Relaxed point defects in CuGe12Si16P3 (P1)

Each is one defect in a periodic cell, named by the atoms that it adds and removes. Nearby atoms may have rearranged, and its site needn't be the most stable one. Unless it was free, the lattice is the bulk crystal's, which may come from another functional.

One interstitial Fe atom (Cu2FeGe24P6Si32, charge +2, atomic moments summing to 3.5 μB), loosely relaxed in HSE06:
65
Lattice="-3.3647 9.7083 0.0005 -5.6036 1.1777 10.145 7.8337 1.1761 10.1457" pbc="T T T"
Si -2.365 5.437 0.958
Ge -1.19 5.802 3.017
Ge -1.256 8.19 3.497
Si -3.546 8.88 3.603
Si -0.103 1.528 4.005
Ge -2.39 2.288 4.248
Si -2.321 4.63 4.779
Si -4.643 7.655 5.343
Si -0.092 8.526 5.569
Fe -4.504 10.003 5.879
Si 3.247 1.09 6.051
Ge 1.009 1.872 6.158
Ge 0.96 4.228 6.694
Si -1.278 4.997 6.857
Ge -1.275 7.378 7.323
Si -3.546 8.176 7.432
Si 3.171 8.167 7.465
Ge 4.398 1.392 8.132
Ge -2.343 1.42 8.167
Ge -3.333 10.469 8.16
Ge 4.367 3.795 8.646
Ge -2.352 3.823 8.651
Ge -4.669 4.621 8.837
Ge 2.054 4.608 8.844
Ge -4.61 7.03 9.249
Ge 2.108 7.006 9.254
P -0.14 7.819 9.446
P -6.854 7.818 9.451
P -6.873 10.03 9.934
P -0.158 10.039 9.898
Cu -5.572 1.196 10.145
Cu 1.155 1.187 10.171
P 0.986 3.418 10.549
P -5.733 3.426 10.555
Si -1.137 4.274 10.665
Si 5.574 4.278 10.66
Si -1.248 6.612 11.098
Si -3.466 7.421 11.319
Si 3.248 7.415 11.316
Si -3.415 9.711 11.7
Si 3.269 9.712 11.686
Si -5.627 10.406 11.85
Si 1.054 10.417 11.831
Si -2.356 3.053 12.288
Si 4.338 3.059 12.271
Si -4.572 3.887 12.458
Si 2.108 3.861 12.481
Si -4.545 6.168 12.985
Si 2.152 6.152 12.96
Ge -0.089 6.979 13.17
Ge -0.168 9.372 13.625
Si -2.452 10.078 13.782
Si 0.996 2.67 14.191
Ge -1.256 3.45 14.419
Si -1.231 5.804 14.926
Ge 3.245 6.5 15.052
Ge -3.467 6.614 15.072
Si -3.481 8.951 15.554
Si 0.992 9.676 15.712
Si 4.304 2.282 16.213
Ge 2.031 2.993 16.325
Ge 2.062 5.357 16.854
Si -0.166 6.165 17.001
Ge -0.173 8.539 17.494
Ge -2.254 11.591 18.312

One interstitial Fe atom (Cu2FeGe24P6Si32, charge +1, atomic moments summing to 3 μB), loosely relaxed in HSE06:
65
Lattice="-3.3647 9.7083 0.0005 -5.6036 1.1777 10.145 7.8337 1.1761 10.1457" pbc="T T T"
Si -2.345 5.408 0.987
Ge -1.196 5.8 3.049
Ge -1.271 8.193 3.498
Si -3.554 8.889 3.641
Si -0.115 1.489 4.024
Ge -2.373 2.256 4.269
Si -2.348 4.613 4.789
Ge 2.124 5.414 4.927
Si -4.601 7.766 5.407
Si -0.107 8.529 5.575
Si 3.212 1.099 6.052
Ge 0.943 1.824 6.133
Ge 0.953 4.19 6.676
Si -1.28 4.987 6.858
Ge -1.286 7.366 7.328
Si 3.147 8.147 7.416
Si -3.538 8.201 7.443
Ge -2.3 1.403 8.108
Ge 4.385 1.378 8.13
Ge -3.327 10.464 8.115
Ge -2.355 3.799 8.646
Ge 4.356 3.787 8.647
Ge -4.668 4.622 8.823
Ge 2.039 4.593 8.829
Ge -4.564 7.02 9.24
Ge 2.081 7.001 9.254
P -6.838 7.822 9.47
P -0.149 7.832 9.452
Fe 4.397 8.623 9.599
P -6.818 10.079 9.928
P -0.172 10.051 9.91
Cu 1.127 1.187 10.135
Cu -5.596 1.293 10.14
P 0.979 3.418 10.544
P -5.737 3.479 10.554
Si -1.151 4.271 10.664
Si 5.55 4.262 10.666
Si -1.257 6.612 11.102
Si -3.476 7.426 11.339
Si 3.207 7.378 11.378
Si -3.405 9.728 11.701
Si 3.293 9.705 11.713
Si 1.067 10.393 11.829
Si -5.627 10.422 11.872
Si 4.34 3.036 12.29
Si -2.372 3.062 12.298
Si 2.104 3.828 12.477
Si -4.604 3.867 12.487
Si 2.151 6.106 13.02
Si -4.554 6.157 12.982
Ge -0.085 6.97 13.17
Ge -0.15 9.362 13.642
Si -2.443 10.059 13.787
Si 0.985 2.654 14.174
Ge -1.266 3.442 14.424
Si -1.237 5.796 14.922
Ge 3.249 6.598 15.083
Si -3.506 8.935 15.525
Si 1.021 9.705 15.714
Si 4.342 2.272 16.198
Ge 2.087 3.011 16.257
Ge 2.074 5.37 16.829
Si -0.172 6.132 16.995
Ge -0.167 8.501 17.435
Ge -2.238 11.647 18.207

One interstitial Fe atom (Cu2FeGe24P6Si32, atomic moments summing to 2.4 μB), relaxed in HSE06:
65
Lattice="-3.3647 9.7083 0.0005 -5.6036 1.1777 10.145 7.8337 1.1761 10.1457" pbc="T T T"
Si -2.341 5.426 0.955
Ge -1.215 5.806 3.03
Ge -1.265 8.205 3.497
Si -3.555 8.894 3.65
Si -0.115 1.496 4.021
Ge -2.378 2.254 4.271
Si -2.35 4.619 4.783
Ge 2.113 5.398 4.911
Si -4.608 7.771 5.409
Si -0.096 8.53 5.576
Si 3.221 1.102 6.053
Ge 0.945 1.817 6.133
Ge 0.949 4.186 6.675
Si -1.284 4.998 6.854
Ge -1.291 7.377 7.326
Si -3.547 8.201 7.446
Si 3.159 8.16 7.423
Ge -2.304 1.42 8.128
Ge 4.406 1.381 8.126
Ge -3.334 10.466 8.115
Ge -2.365 3.818 8.641
Ge 4.361 3.79 8.645
Ge -4.691 4.627 8.831
Ge 2.043 4.601 8.823
Ge -4.589 7.033 9.246
Ge 2.078 7.005 9.256
P -0.149 7.842 9.447
P -6.836 7.856 9.476
Fe 4.407 8.484 9.622
P -0.16 10.062 9.91
P -6.786 10.106 9.963
Cu -5.572 1.219 10.125
Cu 1.128 1.185 10.136
P -5.75 3.429 10.54
P 0.974 3.423 10.534
Si -1.156 4.283 10.663
Si 5.555 4.278 10.667
Si -1.26 6.626 11.101
Si -3.485 7.433 11.34
Si 3.199 7.387 11.38
Si -3.394 9.733 11.719
Si 3.3 9.696 11.726
Si 1.079 10.401 11.831
Si -5.607 10.452 11.885
Si 4.339 3.042 12.28
Si -2.367 3.074 12.305
Si 2.099 3.824 12.471
Si -4.612 3.86 12.465
Si 2.151 6.103 13.008
Si -4.574 6.151 12.967
Ge -0.085 6.973 13.173
Ge -0.141 9.369 13.643
Si -2.438 10.048 13.807
Si 0.985 2.649 14.173
Ge -1.264 3.45 14.423
Si -1.24 5.793 14.922
Ge 3.243 6.602 15.077
Si -3.498 8.91 15.544
Si 1.006 9.695 15.726
Si 4.343 2.269 16.209
Ge 2.087 3.016 16.251
Ge 2.065 5.375 16.824
Si -0.183 6.139 16.98
Ge -0.157 8.482 17.45
Ge -2.224 11.632 18.189

One interstitial Fe atom (Cu2FeGe24P6Si32, charge +4), relaxed in HSE06:
65
Lattice="-3.3647 9.7083 0.0005 -5.6036 1.1777 10.145 7.8337 1.1761 10.1457" pbc="T T T"
Si -2.337 5.405 0.941
Fe 0.924 0.271 1.85
Si 1.014 2.729 2.422
Ge -1.209 5.767 3.015
Ge -1.237 8.142 3.518
Si -3.541 8.87 3.737
Si -0.12 1.493 4.145
Ge -2.388 2.26 4.301
Si -2.334 4.618 4.796
Si -4.604 7.743 5.478
Si -0.061 8.549 5.565
Si 3.206 1.099 6.072
Ge 0.965 1.823 6.298
Ge 0.971 4.215 6.717
Si -1.265 4.99 6.859
Ge -1.239 7.366 7.325
Si -3.523 8.105 7.528
Ge 4.353 1.409 8.119
Ge -2.439 1.444 8.193
Ge -3.519 10.35 8.245
Ge -2.354 3.841 8.664
Ge 4.374 3.791 8.655
Ge -4.701 4.525 8.845
Ge 2.078 4.641 8.841
Ge 2.144 7.04 9.216
Ge -4.656 6.93 9.271
P -6.889 7.819 9.45
P -0.101 7.811 9.434
P -0.099 10.016 9.936
P -6.922 10.044 10.011
Cu 1.2 1.24 10.129
P 0.988 3.467 10.556
P -5.729 3.389 10.665
Si 5.564 4.237 10.681
Si -1.15 4.286 10.671
Si -1.214 6.618 11.096
Si -3.457 7.358 11.284
Si 3.315 7.458 11.275
Si -3.455 9.656 11.58
Si 3.4 9.751 11.771
Si -5.625 10.435 11.849
Si 1.154 10.462 11.828
Si -2.359 3.072 12.317
Si 4.337 3.081 12.315
Si 2.125 3.933 12.481
Si -4.543 6.195 13.016
Si 2.196 6.232 12.962
Ge -0.066 6.979 13.169
Ge -0.066 9.365 13.607
Si -2.344 10.133 13.634
Si 0.985 2.705 14.143
Ge -1.278 3.46 14.453
Si -1.208 5.815 14.935
Ge -3.448 6.599 15.076
Ge 3.262 6.592 15.085
Si -3.461 8.954 15.423
Si 1.026 9.71 15.727
Si 4.319 2.269 16.214
Ge 2.048 2.998 16.254
Ge 2.058 5.343 16.822
Si -0.155 6.159 17.015
Ge -0.171 8.536 17.457
Si -2.431 9.332 17.499
Ge -2.337 11.572 18.128
Cu 2.12 2.368 20.026

One interstitial Fe atom (Cu2FeGe24P6Si32, charge +3, atomic moments summing to 4 μB), relaxed in HSE06:
65
Lattice="-3.3647 9.7083 0.0005 -5.6036 1.1777 10.145 7.8337 1.1761 10.1457" pbc="T T T"
Si -2.347 5.43 0.951
Ge -1.199 5.784 3.027
Ge -1.252 8.169 3.495
Si -3.52 8.942 3.591
Si -0.113 1.515 4.076
Ge -2.386 2.258 4.281
Si -2.337 4.612 4.787
Si -4.545 7.784 5.374
Si -0.098 8.528 5.573
Si 3.208 1.089 6.055
Ge 0.95 1.822 6.205
Ge 0.962 4.19 6.693
Si -1.274 4.964 6.858
Ge -1.269 7.338 7.317
Si -3.527 8.144 7.46
Si 3.16 8.123 7.461
Ge -2.373 1.379 8.147
Ge 4.356 1.391 8.12
Ge -3.422 10.397 8.146
Ge -2.355 3.784 8.646
Ge 4.36 3.786 8.66
Ge 2.049 4.599 8.833
Ge -4.65 4.612 8.887
Ge -4.595 7.007 9.264
Ge 2.089 6.988 9.27
P -6.842 7.805 9.441
P -0.144 7.81 9.429
P -6.881 10.005 9.933
P -0.164 10.024 9.905
Cu -5.575 1.187 10.123
Cu 1.143 1.213 10.114
P -5.739 3.418 10.581
P 0.986 3.44 10.565
Si -1.151 4.267 10.657
Si 5.576 4.274 10.662
Si -1.247 6.603 11.085
Si -3.46 7.409 11.326
Si 3.266 7.399 11.305
Si -3.461 9.718 11.619
Si 3.267 9.69 11.683
Si 1.069 10.446 11.811
Si -5.665 10.429 11.852
Si -2.367 3.068 12.297
Si 4.355 3.072 12.292
Si -4.595 3.877 12.504
Si 2.133 3.865 12.494
Si -4.554 6.165 12.985
Si 2.17 6.16 12.979
Ge -0.086 6.925 13.155
Ge -0.104 9.312 13.574
Si -2.424 10.073 13.708
Si 1.019 2.702 14.234
Ge -1.262 3.423 14.434
Si -1.227 5.779 14.922
Ge 3.27 6.622 15.049
Ge -3.464 6.571 15.069
Si -3.504 8.911 15.5
Si 1.051 9.66 15.69
Fe -1.283 10.471 15.81
Si 4.312 2.274 16.202
Ge 2.07 3.179 16.385
Ge 2.093 5.518 16.876
Si -0.186 6.14 17.002
Ge -0.147 8.501 17.494
Ge -2.292 11.603 18.292
